Relaxed structures from a DFT study of Co on W's site in free-standing monolayer 2H-WS2

They can include metastable forms and reference structures, such as a clean host or a free molecule. Learned potentials proposed many of the starting structures, and made any amorphous part.

A slab (CoS72W35, charge +2, net moment 1 μB), relaxed in r2SCAN+rVV10:
108
Lattice="19.0199 0 0 -9.5099 16.4717 0 0 0 19" pbc="T T F"
S 3.173 1.832 7.938
S 6.347 1.835 7.934
S 9.514 1.833 7.934
S 12.683 1.831 7.935
S 15.869 1.811 7.943
S -1.578 4.584 7.933
S 1.59 4.59 7.929
S 4.764 4.578 7.935
S 7.931 4.578 7.935
S 11.098 4.576 7.936
S 14.267 4.569 7.936
S -3.172 7.318 7.937
S 0 7.324 7.935
S 3.173 7.32 7.936
S 6.345 7.321 7.934
S 9.513 7.322 7.936
S 12.679 7.32 7.934
S -4.758 10.065 7.937
S -1.588 10.063 7.936
S 1.581 10.062 7.935
S 4.751 10.059 7.935
S 7.928 10.067 7.935
S 11.091 10.07 7.935
S -6.328 12.813 7.932
S -3.167 12.809 7.935
S -0.005 12.809 7.935
S 3.156 12.803 7.933
S 6.313 12.794 7.93
S 9.503 12.837 7.943
S 4.727 15.541 7.93
S -4.74 15.553 7.929
S -1.583 15.559 7.936
S 1.578 15.555 7.935
S 0.015 1.791 7.994
S 7.911 15.548 7.969
S -7.951 15.588 7.994
W 6.344 0.007 9.5
W 9.509 0.004 9.5
W 12.671 0.002 9.5
Co 0.144 0.083 9.501
W 4.761 2.748 9.5
W 7.931 2.748 9.5
W 11.098 2.745 9.5
W 14.276 2.737 9.5
W -1.572 2.768 9.5
W 1.594 2.777 9.5
W 0.006 5.494 9.5
W 3.179 5.49 9.5
W 6.346 5.493 9.5
W 9.514 5.492 9.5
W 12.683 5.49 9.5
W 15.848 5.484 9.5
W -1.587 8.234 9.501
W 1.585 8.234 9.5
W 4.759 8.232 9.5
W 7.927 8.238 9.5
W 11.097 8.238 9.5
W 14.261 8.233 9.5
W -3.172 10.979 9.5
W -0.004 10.978 9.5
W 3.165 10.975 9.5
W 6.338 10.971 9.499
W 9.508 10.994 9.499
W 12.673 10.982 9.5
W -7.898 13.725 9.499
W -4.749 13.728 9.5
W -1.586 13.727 9.5
W 1.578 13.724 9.5
W 4.738 13.716 9.499
W 7.877 13.716 9.498
W 6.308 16.434 9.498
W -6.307 16.463 9.5
S 0.015 1.791 11.006
S 7.914 15.549 11.025
S -7.95 15.588 11.006
S 3.174 1.832 11.062
S 6.347 1.835 11.065
S 9.514 1.833 11.066
S 12.683 1.831 11.065
S 15.87 1.81 11.055
S -1.578 4.584 11.068
S 1.59 4.59 11.071
S 4.764 4.578 11.065
S 7.931 4.578 11.065
S 11.098 4.576 11.064
S 14.267 4.569 11.065
S -3.172 7.318 11.064
S 0 7.324 11.066
S 3.173 7.32 11.064
S 6.345 7.321 11.066
S 9.513 7.322 11.064
S 12.679 7.32 11.066
S -4.759 10.065 11.064
S -1.588 10.064 11.065
S 1.581 10.062 11.065
S 4.751 10.059 11.064
S 7.928 10.068 11.064
S 11.091 10.07 11.064
S -6.329 12.813 11.067
S -3.167 12.809 11.065
S -0.005 12.809 11.065
S 3.157 12.803 11.066
S 6.314 12.794 11.068
S 9.503 12.837 11.055
S 4.728 15.541 11.068
S -4.74 15.553 11.071
S -1.583 15.559 11.064
S 1.578 15.556 11.064

A slab (CoS72W35, net moment 3 μB), relaxed in r2SCAN+rVV10:
108
Lattice="19.0199 0 0 -9.5099 16.4717 0 0 0 19" pbc="T T F"
S 3.18 1.836 7.933
S 6.348 1.833 7.936
S 9.514 1.832 7.938
S 12.687 1.829 7.938
S -1.581 4.586 7.936
S 1.59 4.584 7.935
S 4.761 4.58 7.936
S 7.931 4.578 7.937
S 11.1 4.575 7.939
S 14.271 4.567 7.938
S -3.17 7.32 7.938
S 0 7.324 7.935
S 3.17 7.321 7.935
S 6.344 7.323 7.936
S 9.513 7.324 7.938
S 12.681 7.32 7.937
S -4.755 10.065 7.937
S -1.588 10.064 7.936
S 1.579 10.062 7.936
S 4.746 10.057 7.936
S 7.928 10.072 7.937
S 11.091 10.074 7.937
S -6.328 12.808 7.935
S -3.167 12.809 7.935
S -0.007 12.808 7.936
S 3.151 12.8 7.934
S 6.307 12.788 7.935
S 4.719 15.54 7.936
S 7.855 15.516 7.935
S -4.744 15.556 7.935
S -1.584 15.556 7.935
S 1.574 15.553 7.937
S 0.008 1.821 7.966
S 15.878 1.808 7.952
S 9.505 12.846 7.95
S -7.928 15.567 7.965
W 3.19 0.015 9.499
W 6.347 0.001 9.499
W 9.506 0 9.5
W 4.762 2.749 9.499
W 7.931 2.748 9.5
W 11.101 2.744 9.501
W 14.278 2.736 9.501
W -1.544 2.762 9.5
W 1.608 2.755 9.499
W -3.17 5.49 9.5
W 0.003 5.498 9.499
W 3.175 5.496 9.499
W 6.346 5.494 9.499
W 9.515 5.493 9.5
W 12.686 5.488 9.501
W -4.755 8.235 9.5
W -1.585 8.236 9.5
W 1.584 8.234 9.499
W 4.754 8.232 9.499
W 7.927 8.24 9.499
W 11.097 8.241 9.5
W -6.34 10.981 9.499
W -3.169 10.98 9.5
W -0.005 10.978 9.5
W 3.161 10.974 9.5
W 6.331 10.968 9.5
W 9.509 10.996 9.499
W -4.747 13.724 9.499
W -1.587 13.726 9.5
W 1.574 13.721 9.5
W 4.728 13.71 9.5
W 7.87 13.722 9.5
W -7.889 13.752 9.499
W 6.31 16.426 9.501
Co 9.421 16.419 9.5
W 3.154 16.469 9.501
S 0.009 1.82 11.033
S 15.879 1.808 11.05
S 9.505 12.845 11.048
S -7.928 15.567 11.032
S 3.18 1.835 11.064
S 6.347 1.833 11.062
S 9.514 1.832 11.063
S 12.687 1.829 11.064
S -1.58 4.586 11.064
S 1.591 4.584 11.063
S 4.761 4.58 11.062
S 7.93 4.578 11.063
S 11.1 4.576 11.063
S 14.271 4.568 11.063
S -3.17 7.32 11.062
S 0 7.324 11.064
S 3.17 7.321 11.064
S 6.344 7.323 11.062
S 9.513 7.324 11.062
S 12.68 7.321 11.063
S -4.755 10.065 11.062
S -1.588 10.064 11.064
S 1.579 10.061 11.064
S 4.747 10.057 11.064
S 7.928 10.072 11.062
S 11.091 10.075 11.062
S -6.328 12.809 11.063
S -3.167 12.809 11.064
S -0.007 12.807 11.064
S 3.151 12.799 11.067
S 6.308 12.788 11.064
S 4.72 15.539 11.065
S 7.856 15.516 11.065
S -4.745 15.556 11.063
S -1.585 15.556 11.064
S 1.573 15.553 11.065

A slab (CoS72W35, net moment 1 μB), relaxed in r2SCAN+rVV10:
108
Lattice="19.0199 0 0 -9.5099 16.4717 0 0 0 19" pbc="T T F"
S 3.2 1.849 7.788
S 6.365 1.835 7.831
S 0.031 1.942 7.75
S -1.59 4.599 7.839
S 1.607 4.648 7.796
S 4.778 4.598 7.826
S -0.003 7.349 7.836
S 3.182 7.35 7.841
S -6.354 12.807 7.843
S -3.173 12.81 7.846
S -7.93 15.571 7.81
S -4.737 15.551 7.812
S -1.575 15.558 7.847
S 15.886 1.743 7.936
S 9.534 1.829 7.862
S 12.71 1.815 7.894
S 14.277 4.543 7.88
S 7.947 4.58 7.854
S 11.113 4.567 7.874
S -3.178 7.322 7.859
S 6.355 7.334 7.861
S 9.518 7.322 7.874
S 12.681 7.312 7.872
S -4.767 10.065 7.861
S -1.592 10.074 7.852
S 1.585 10.081 7.858
S 4.758 10.079 7.877
S 7.923 10.072 7.895
S 11.079 10.069 7.883
S 0.002 12.815 7.86
S 3.177 12.816 7.894
S 6.345 12.828 7.95
S 9.452 12.824 7.93
S 1.598 15.553 7.879
S 4.791 15.541 7.955
S 8.07 15.616 8.169
Co 0.322 0.311 9.174
W 3.174 -0.002 9.344
W 1.602 2.809 9.329
W 6.336 0.005 9.394
W 9.508 0 9.425
W 7.936 2.746 9.411
W 11.11 2.739 9.44
W -1.542 2.771 9.395
W 4.766 2.757 9.374
W -3.164 5.49 9.422
W 0.015 5.515 9.387
W 3.186 5.51 9.388
W 6.351 5.493 9.409
W 9.522 5.487 9.43
W 12.695 5.481 9.438
W -4.755 8.236 9.428
W -1.587 8.243 9.413
W 1.585 8.244 9.409
W 4.758 8.237 9.423
W 7.93 8.232 9.441
W 11.101 8.232 9.439
W -6.346 10.988 9.427
W -3.178 10.985 9.415
W -0.009 10.984 9.42
W 3.16 10.976 9.441
W -4.764 13.738 9.397
W -1.593 13.73 9.412
W 1.573 13.721 9.441
W 11.085 13.704 9.415
W 14.295 2.724 9.463
W 6.327 10.962 9.466
W 9.504 10.976 9.467
W 4.731 13.705 9.501
W 3.161 16.465 9.464
W 7.889 13.691 9.59
W 6.341 16.401 9.595
S 0.042 1.788 10.822
S -8.072 15.638 10.797
S 3.158 1.837 10.904
S 1.599 4.588 10.941
S -4.787 15.576 10.946
S 6.33 1.835 10.955
S 9.506 1.83 10.988
S 12.689 1.831 11.018
S 15.917 1.836 11.032
S -1.55 4.589 10.961
S 4.756 4.571 10.954
S 7.927 4.57 10.979
S 11.104 4.572 10.998
S 14.287 4.573 11.003
S -3.162 7.323 10.984
S 0.003 7.326 10.968
S 3.167 7.318 10.971
S 6.338 7.308 10.987
S 9.518 7.311 10.999
S 12.691 7.316 10.997
S 4.733 10.04 11.008
S 7.923 10.044 11.023
S -4.756 10.073 10.986
S -1.595 10.069 10.979
S 1.567 10.057 10.987
S 11.109 10.059 11.006
S -6.336 12.836 10.978
S -3.186 12.823 10.969
S -0.025 12.809 10.988
S 3.125 12.786 11.027
S -1.606 15.562 10.973
S 1.556 15.551 11.006
S 6.277 12.738 11.08
S 9.542 12.799 11.051
S 4.676 15.527 11.074
S 7.729 15.42 11.25

A slab (CoS72W35, net moment 3 μB), relaxed in r2SCAN+rVV10:
108
Lattice="19.0199 0 0 -9.5099 16.4717 0 0 0 19" pbc="T T F"
S 3.173 1.835 7.938
S 6.346 1.831 7.937
S 9.51 1.832 7.938
S 12.675 1.831 7.938
S 15.847 1.835 7.938
S -1.582 4.574 7.934
S 1.582 4.574 7.934
S 4.757 4.579 7.938
S 7.926 4.578 7.938
S 11.094 4.578 7.938
S 14.263 4.578 7.938
S -3.169 7.319 7.938
S 0 7.319 7.939
S 3.17 7.319 7.938
S 6.341 7.323 7.938
S 9.51 7.325 7.939
S 12.679 7.323 7.938
S -4.753 10.064 7.938
S -1.583 10.063 7.937
S 1.584 10.062 7.938
S 4.753 10.064 7.939
S 7.926 10.071 7.939
S 11.093 10.072 7.938
S -6.324 12.808 7.93
S -3.162 12.807 7.936
S 0 12.808 7.937
S 3.162 12.806 7.938
S 6.323 12.807 7.932
S 9.51 12.832 7.945
S -4.737 15.547 7.926
S 4.737 15.547 7.927
S -1.58 15.556 7.936
S 1.581 15.555 7.937
S 0 1.772 7.987
S -7.94 15.576 7.995
S 7.938 15.575 7.995
W 3.221 0.009 9.499
W 9.51 0 9.5
W 15.799 0.008 9.501
W 4.76 2.747 9.5
W 7.927 2.747 9.501
W 11.094 2.747 9.501
W 14.26 2.747 9.501
W 1.598 2.754 9.5
W 17.422 2.754 9.501
W -3.168 5.49 9.501
W 0 5.487 9.501
W 3.168 5.49 9.501
W 6.342 5.494 9.501
W 9.51 5.493 9.501
W 12.679 5.494 9.501
W -4.754 8.235 9.5
W -1.585 8.234 9.501
W 1.585 8.234 9.501
W 4.755 8.234 9.502
W 7.925 8.241 9.501
W 11.096 8.241 9.501
W -6.338 10.982 9.5
W -3.166 10.978 9.5
W 0 10.978 9.501
W 3.166 10.978 9.501
W 6.339 10.981 9.501
W 9.51 10.99 9.5
W -7.886 13.726 9.499
W -4.744 13.722 9.499
W -1.581 13.726 9.5
W 1.581 13.725 9.501
W 4.744 13.722 9.501
W 7.886 13.725 9.5
Co 9.508 16.199 9.498
W -3.163 16.469 9.5
W 3.163 16.469 9.501
S 0 1.773 11.014
S -7.94 15.577 11.003
S 7.94 15.576 11.004
S 3.173 1.835 11.062
S 6.345 1.83 11.063
S 9.51 1.832 11.064
S 12.675 1.831 11.064
S 15.848 1.835 11.063
S -1.582 4.574 11.067
S 1.582 4.574 11.067
S 4.757 4.578 11.063
S 7.926 4.578 11.064
S 11.095 4.578 11.064
S 14.263 4.578 11.063
S -3.169 7.319 11.063
S 0 7.319 11.063
S 3.169 7.318 11.064
S 6.341 7.323 11.065
S 9.511 7.325 11.063
S 12.679 7.324 11.064
S -4.753 10.065 11.062
S -1.584 10.063 11.064
S 1.583 10.063 11.065
S 4.753 10.064 11.064
S 7.927 10.072 11.064
S 11.094 10.072 11.063
S -6.324 12.809 11.069
S -3.162 12.807 11.063
S 0 12.808 11.064
S 3.162 12.807 11.065
S 6.324 12.808 11.07
S 9.51 12.833 11.054
S -4.737 15.547 11.073
S 4.737 15.547 11.074
S -1.581 15.556 11.064
S 1.581 15.556 11.065

A slab (CoS72W35, charge +1, net moment 2 μB), relaxed in r2SCAN+rVV10:
108
Lattice="19.0199 0 0 -9.5099 16.4717 0 0 0 19" pbc="T T F"
S 3.149 1.818 7.948
S 6.337 1.832 7.936
S 9.51 1.832 7.935
S 12.684 1.831 7.936
S 15.872 1.817 7.948
S -1.587 4.596 7.937
S 1.587 4.595 7.936
S 4.754 4.571 7.936
S 7.925 4.575 7.936
S 11.095 4.575 7.936
S 14.265 4.571 7.937
S -3.172 7.323 7.936
S 0 7.329 7.934
S 3.172 7.324 7.936
S 6.342 7.319 7.935
S 9.51 7.32 7.936
S 12.678 7.319 7.936
S -4.753 10.062 7.936
S -1.584 10.066 7.935
S 1.585 10.066 7.936
S 4.753 10.062 7.936
S 7.928 10.068 7.936
S 11.092 10.068 7.936
S -6.322 12.798 7.936
S -3.162 12.806 7.934
S 0 12.81 7.935
S 3.162 12.807 7.935
S 6.322 12.799 7.936
S 9.509 12.835 7.946
S -4.735 15.547 7.935
S 4.736 15.548 7.936
S -1.58 15.556 7.936
S 1.581 15.557 7.936
S 0 1.847 7.958
S -7.905 15.543 7.953
S 7.907 15.546 7.954
Co 0.001 0 9.506
W 6.348 0.002 9.5
W 9.51 0.002 9.5
W 12.673 0.002 9.5
W 4.747 2.74 9.5
W 7.924 2.745 9.499
W 11.096 2.745 9.5
W 14.273 2.74 9.501
W -1.565 2.773 9.503
W 1.565 2.773 9.502
W 0 5.505 9.501
W 3.176 5.495 9.5
W 6.339 5.489 9.499
W 9.51 5.49 9.499
W 12.681 5.489 9.5
W 15.844 5.495 9.5
W -1.586 8.238 9.5
W 1.585 8.238 9.5
W 4.757 8.234 9.499
W 7.926 8.236 9.499
W 11.094 8.236 9.5
W 14.263 8.234 9.5
W -3.168 10.979 9.5
W 0 10.981 9.5
W 3.168 10.979 9.5
W 6.339 10.973 9.5
W 9.51 10.991 9.5
W 12.681 10.973 9.5
W -7.89 13.729 9.499
W -4.742 13.718 9.5
W -1.582 13.725 9.5
W 1.582 13.725 9.5
W 4.743 13.719 9.501
W 7.89 13.729 9.5
W -6.324 16.439 9.501
W 6.325 16.44 9.501
S -7.906 15.547 11.046
S 7.91 15.548 11.046
S 3.15 1.818 11.055
S 6.337 1.832 11.064
S 9.51 1.832 11.064
S 12.683 1.832 11.064
S 15.87 1.817 11.055
S -0.001 1.852 11.051
S -1.587 4.598 11.066
S 1.587 4.597 11.066
S 4.755 4.572 11.064
S 7.925 4.575 11.062
S 11.095 4.575 11.063
S 14.265 4.572 11.064
S -3.173 7.324 11.064
S 0 7.33 11.066
S 3.172 7.324 11.064
S 6.342 7.319 11.063
S 9.51 7.32 11.063
S 12.677 7.319 11.064
S -4.753 10.062 11.064
S -1.584 10.066 11.064
S 1.585 10.066 11.064
S 4.753 10.062 11.064
S 7.928 10.067 11.063
S 11.092 10.068 11.064
S -6.322 12.799 11.065
S -3.161 12.806 11.066
S 0 12.81 11.064
S 3.162 12.806 11.066
S 6.323 12.799 11.065
S 9.509 12.835 11.054
S -4.734 15.546 11.065
S 4.736 15.547 11.066
S -1.58 15.556 11.064
S 1.581 15.557 11.064

A slab (CoS72W35, charge +1), relaxed in r2SCAN+rVV10:
108
Lattice="19.0199 0 0 -9.5099 16.4717 0 0 0 19" pbc="T T F"
S 6.373 1.84 7.804
S 9.534 1.835 7.838
S 0.029 1.864 7.759
S 3.21 1.853 7.76
S -1.589 4.577 7.818
S 1.602 4.615 7.78
S 4.781 4.598 7.804
S 7.948 4.588 7.83
S -3.178 7.313 7.835
S -0.002 7.33 7.814
S 3.181 7.336 7.819
S 6.357 7.338 7.837
S 12.677 7.318 7.847
S -4.765 10.062 7.834
S -1.588 10.063 7.825
S 1.587 10.07 7.833
S -6.34 12.806 7.816
S -3.162 12.804 7.814
S 0.005 12.81 7.833
S -7.881 15.565 7.759
S -4.712 15.551 7.779
S -1.565 15.558 7.819
S 15.871 1.747 7.917
S 12.702 1.822 7.872
S 14.27 4.546 7.857
S 11.11 4.575 7.851
S 9.517 7.332 7.851
S 4.758 10.075 7.853
S 7.929 10.088 7.87
S 11.073 10.084 7.855
S 3.173 12.813 7.868
S 6.336 12.833 7.929
S 9.449 12.871 7.915
S 4.772 15.542 7.93
S 1.595 15.554 7.854
S 8.016 15.609 8.118
Co 0.309 0.178 9.141
W 3.202 0.004 9.312
W 1.605 2.77 9.313
W 6.35 0.008 9.367
W 9.509 0.003 9.401
W 11.105 2.746 9.418
W 14.285 2.729 9.443
W -1.551 2.754 9.381
W 4.773 2.755 9.352
W 7.938 2.752 9.388
W 0.013 5.493 9.367
W 3.183 5.494 9.367
W 6.353 5.497 9.387
W 9.521 5.496 9.408
W 12.69 5.489 9.415
W 15.854 5.48 9.399
W -4.756 8.235 9.402
W -1.586 8.232 9.388
W 1.585 8.232 9.385
W 4.758 8.233 9.4
W 7.931 8.243 9.417
W 11.099 8.245 9.414
W -3.173 10.981 9.387
W -0.007 10.976 9.394
W 3.158 10.972 9.416
W 6.329 10.965 9.441
W 9.507 11.006 9.441
W 12.673 10.989 9.398
W -4.747 13.736 9.366
W -1.588 13.727 9.385
W 1.572 13.72 9.416
W -7.9 13.751 9.38
W 3.152 16.469 9.442
W 4.721 13.706 9.477
W 7.857 13.726 9.575
W 6.307 16.412 9.575
S 0.025 1.72 10.79
S -8.008 15.632 10.789
S 3.171 1.83 10.886
S 6.338 1.836 10.933
S -1.552 4.575 10.942
S 1.596 4.559 10.918
S 4.759 4.57 10.933
S 0.003 7.311 10.943
S 3.167 7.306 10.947
S -6.324 12.839 10.941
S -3.177 12.818 10.943
S -4.763 15.572 10.918
S -1.599 15.56 10.948
S 9.504 1.834 10.966
S 12.678 1.836 10.999
S 15.898 1.836 11.02
S 7.928 4.577 10.958
S 11.1 4.58 10.977
S 14.281 4.579 10.983
S -3.162 7.317 10.958
S 6.341 7.314 10.965
S 9.517 7.323 10.976
S 12.687 7.325 10.974
S 1.567 10.048 10.962
S 4.733 10.038 10.983
S -4.754 10.074 10.958
S -1.593 10.061 10.953
S 7.93 10.061 10.997
S 11.106 10.077 10.981
S -0.025 12.803 10.962
S 3.119 12.781 11.004
S 9.54 12.848 11.019
S 1.55 15.55 10.984
S 6.265 12.737 11.054
S 4.655 15.527 11.055
S 7.689 15.419 11.241

A slab (CoS72W35, charge +1, net moment 2 μB), relaxed in r2SCAN+rVV10:
108
Lattice="19.0199 0 0 -9.5099 16.4717 0 0 0 19" pbc="T T F"
S 3.19 1.835 7.93
S 6.353 1.834 7.934
S 9.513 1.834 7.936
S 12.677 1.833 7.937
S 15.855 1.821 7.945
S -1.579 4.568 7.933
S 1.584 4.571 7.93
S 4.763 4.583 7.935
S 7.93 4.582 7.936
S 11.096 4.58 7.937
S 14.264 4.573 7.938
S -3.17 7.314 7.938
S 0 7.314 7.938
S 3.171 7.316 7.936
S 6.345 7.326 7.936
S 9.512 7.328 7.937
S 12.679 7.324 7.936
S -4.754 10.064 7.937
S -1.585 10.059 7.936
S 1.582 10.058 7.937
S 4.751 10.061 7.937
S 7.928 10.076 7.936
S 11.091 10.077 7.936
S -6.324 12.811 7.931
S -3.163 12.807 7.934
S -0.003 12.806 7.936
S 3.155 12.803 7.935
S 6.312 12.803 7.934
S 9.51 12.851 7.946
S 4.723 15.545 7.931
S -4.734 15.553 7.926
S -1.58 15.556 7.934
S 1.576 15.555 7.936
S 0.005 1.739 8.016
S -7.929 15.58 7.97
S 7.9 15.559 7.981
W 3.212 0.014 9.492
W 6.351 0.002 9.498
W 9.508 0.003 9.5
W 12.666 0.003 9.501
Co 18.775 0.019 9.51
W 11.095 2.749 9.5
W 14.264 2.742 9.502
W -1.574 2.754 9.503
W 1.623 2.754 9.499
W 4.768 2.751 9.498
W 7.932 2.751 9.499
W 0.001 5.481 9.501
W 3.172 5.486 9.5
W 6.346 5.497 9.499
W 9.512 5.497 9.5
W 12.68 5.494 9.5
W 15.851 5.48 9.501
W -1.585 8.23 9.5
W 1.586 8.229 9.5
W 4.756 8.233 9.5
W 7.927 8.245 9.5
W 11.096 8.244 9.499
W 14.264 8.233 9.5
W -6.34 10.983 9.498
W -3.167 10.978 9.499
W -0.002 10.975 9.5
W 3.164 10.975 9.5
W 6.337 10.978 9.5
W 9.51 11.002 9.499
W -7.886 13.748 9.494
W -4.745 13.727 9.497
W -1.583 13.726 9.499
W 1.578 13.723 9.501
W 4.732 13.719 9.502
W 7.878 13.723 9.501
W 6.292 16.447 9.504
S 0.004 1.745 10.991
S -7.946 15.587 11.004
S 7.894 15.556 11.031
S 3.19 1.831 11.063
S 6.351 1.834 11.063
S 9.512 1.834 11.064
S 12.676 1.833 11.066
S 15.853 1.823 11.062
S -1.579 4.57 11.069
S 1.585 4.571 11.07
S 4.763 4.581 11.063
S 7.93 4.582 11.063
S 11.095 4.581 11.063
S 14.264 4.574 11.064
S -3.17 7.315 11.062
S 0 7.314 11.063
S 3.172 7.316 11.064
S 6.345 7.326 11.064
S 9.512 7.329 11.062
S 12.678 7.325 11.064
S -4.755 10.065 11.061
S -1.586 10.06 11.064
S 1.582 10.058 11.064
S 4.752 10.061 11.063
S 7.93 10.077 11.063
S 11.092 10.078 11.062
S -6.326 12.814 11.062
S -3.165 12.808 11.062
S -0.004 12.806 11.064
S 3.155 12.802 11.067
S 6.313 12.802 11.069
S 9.513 12.851 11.05
S 4.72 15.544 11.074
S -4.739 15.554 11.066
S -1.582 15.556 11.064
S 1.575 15.555 11.065

A slab (CoS72W35, charge +1, net moment 4 μB), relaxed in r2SCAN+rVV10:
108
Lattice="19.0199 0 0 -9.5099 16.4717 0 0 0 19" pbc="T T F"
S 6.336 1.827 7.935
S 9.504 1.83 7.936
S 12.67 1.835 7.938
S 15.84 1.835 7.937
S -1.591 4.585 7.934
S 1.584 4.585 7.933
S 4.748 4.565 7.935
S 7.92 4.577 7.937
S 11.091 4.577 7.937
S 14.254 4.579 7.937
S -3.168 7.318 7.936
S -0.001 7.32 7.936
S 3.172 7.322 7.936
S 6.343 7.319 7.935
S 9.505 7.322 7.937
S 12.676 7.325 7.936
S -4.747 10.054 7.936
S -1.577 10.062 7.935
S 1.591 10.062 7.935
S 4.754 10.063 7.937
S 7.93 10.076 7.937
S 11.094 10.069 7.936
S -6.304 12.786 7.933
S -3.147 12.797 7.932
S 0.007 12.805 7.935
S 3.169 12.811 7.937
S 6.331 12.806 7.935
S -7.846 15.509 7.932
S -4.717 15.536 7.933
S -1.572 15.554 7.935
S 1.587 15.554 7.937
S 4.742 15.555 7.935
S -0.009 1.814 7.968
S 3.142 1.809 7.95
S 9.514 12.844 7.951
S 7.932 15.57 7.967
W 9.517 -0.002 9.501
W 12.674 0.005 9.502
W 15.821 0.012 9.501
W 4.746 2.733 9.499
W 7.919 2.746 9.5
W 11.083 2.745 9.501
W 14.259 2.748 9.502
W 1.539 2.763 9.5
W 17.409 2.763 9.501
W 0.002 5.491 9.5
W 3.171 5.491 9.499
W 6.332 5.487 9.499
W 9.508 5.49 9.5
W 12.673 5.499 9.501
W 15.841 5.492 9.501
W -4.751 8.229 9.501
W -1.583 8.238 9.5
W 1.583 8.233 9.5
W 4.761 8.232 9.5
W 7.923 8.243 9.5
W 11.09 8.238 9.501
W -6.33 10.969 9.5
W -3.161 10.97 9.5
W 0.009 10.975 9.5
W 3.171 10.982 9.5
W 6.339 10.979 9.501
W 9.515 10.993 9.5
W -7.867 13.716 9.499
W -4.723 13.706 9.499
W -1.572 13.723 9.5
W 1.583 13.722 9.501
W 4.755 13.723 9.501
W 7.887 13.756 9.501
Co -9.406 16.412 9.5
W -6.304 16.425 9.499
W -3.156 16.467 9.499
S -0.008 1.817 11.034
S 3.142 1.809 11.048
S 9.515 12.844 11.049
S 7.934 15.571 11.034
S 6.335 1.827 11.063
S 9.502 1.83 11.065
S 12.67 1.835 11.065
S 15.84 1.835 11.066
S -1.591 4.586 11.067
S 1.585 4.585 11.065
S 4.748 4.565 11.062
S 7.92 4.577 11.062
S 11.09 4.577 11.064
S 14.255 4.58 11.065
S -3.168 7.319 11.065
S -0.001 7.32 11.064
S 3.172 7.321 11.062
S 6.342 7.318 11.064
S 9.505 7.322 11.063
S 12.676 7.325 11.065
S -4.747 10.055 11.065
S -1.577 10.062 11.065
S 1.591 10.061 11.065
S 4.754 10.062 11.063
S 7.93 10.075 11.064
S 11.095 10.07 11.064
S -6.304 12.787 11.066
S -3.147 12.797 11.067
S 0.006 12.804 11.066
S 3.169 12.81 11.065
S 6.331 12.806 11.067
S -7.846 15.51 11.066
S -4.717 15.536 11.065
S -1.573 15.554 11.065
S 1.586 15.554 11.066
S 4.743 15.555 11.068

A slab (CoS72W35, charge +1, net moment 2 μB), relaxed in HSE06:
108
Lattice="18.9535 0 0 -9.4768 16.4142 0 0 0 19" pbc="T T F"
S 6.312 1.824 7.941
S 9.476 1.825 7.941
S 12.638 1.824 7.94
S -1.584 4.597 7.938
S 1.583 4.599 7.937
S 4.737 4.553 7.941
S 7.896 4.557 7.941
S 11.055 4.558 7.941
S 14.214 4.555 7.941
S -3.163 7.303 7.94
S 0 7.313 7.938
S 3.162 7.303 7.94
S 6.319 7.292 7.94
S 9.476 7.292 7.941
S 12.633 7.292 7.94
S -4.735 10.025 7.94
S -1.578 10.033 7.939
S 1.579 10.033 7.939
S 4.736 10.026 7.94
S 7.899 10.028 7.94
S 11.054 10.028 7.941
S -6.295 12.746 7.939
S 6.298 12.749 7.94
S -3.147 12.759 7.938
S 0.001 12.765 7.939
S 3.149 12.761 7.938
S 9.479 12.781 7.95
S -4.708 15.487 7.937
S -1.573 15.501 7.94
S 1.574 15.502 7.94
S 4.712 15.491 7.939
S 3.127 1.808 7.958
S 15.82 1.814 7.954
S 0.001 1.884 7.952
S -7.857 15.48 7.954
S 7.866 15.484 7.956
Co 0 0.002 9.5
W 6.328 0.001 9.5
W 9.477 0.002 9.5
W 12.626 0.002 9.5
W 4.727 2.728 9.5
W 7.894 2.734 9.5
W 11.057 2.734 9.5
W 14.222 2.729 9.5
W -1.566 2.788 9.5
W 1.554 2.792 9.5
W -3.167 5.482 9.5
W 0 5.497 9.5
W 3.166 5.482 9.5
W 6.316 5.468 9.5
W 9.476 5.469 9.5
W 12.635 5.469 9.5
W -1.581 8.214 9.5
W 1.581 8.214 9.5
W 4.741 8.206 9.5
W 7.897 8.205 9.5
W 11.055 8.204 9.5
W 14.212 8.206 9.5
W -3.156 10.939 9.5
W 0 10.944 9.5
W 3.156 10.941 9.5
W 6.315 10.932 9.5
W 9.476 10.946 9.5
W 12.64 10.931 9.5
W -7.86 13.663 9.5
W -4.72 13.667 9.5
W -1.575 13.676 9.5
W 1.576 13.676 9.5
W 4.723 13.669 9.5
W 7.863 13.672 9.5
W -6.293 16.361 9.5
W 6.298 16.371 9.5
S 3.127 1.808 11.042
S 15.82 1.814 11.046
S 0.001 1.884 11.048
S 9.479 12.781 11.05
S -7.857 15.48 11.046
S 7.866 15.484 11.044
S 6.312 1.824 11.059
S 9.476 1.825 11.059
S 12.638 1.824 11.06
S -1.584 4.597 11.062
S 1.583 4.599 11.063
S 4.737 4.553 11.059
S 7.896 4.557 11.059
S 11.055 4.558 11.059
S 14.214 4.555 11.059
S -3.163 7.303 11.06
S 0 7.313 11.062
S 3.162 7.303 11.06
S 6.319 7.292 11.06
S 9.476 7.292 11.059
S 12.633 7.292 11.06
S -4.735 10.025 11.06
S -1.578 10.033 11.061
S 1.579 10.034 11.061
S 4.736 10.026 11.06
S 7.899 10.028 11.06
S 11.054 10.028 11.059
S -6.295 12.746 11.061
S 6.298 12.749 11.06
S -3.147 12.759 11.062
S 0.001 12.765 11.061
S 3.149 12.761 11.062
S -4.708 15.487 11.062
S -1.573 15.501 11.059
S 1.574 15.502 11.06
S 4.712 15.491 11.061
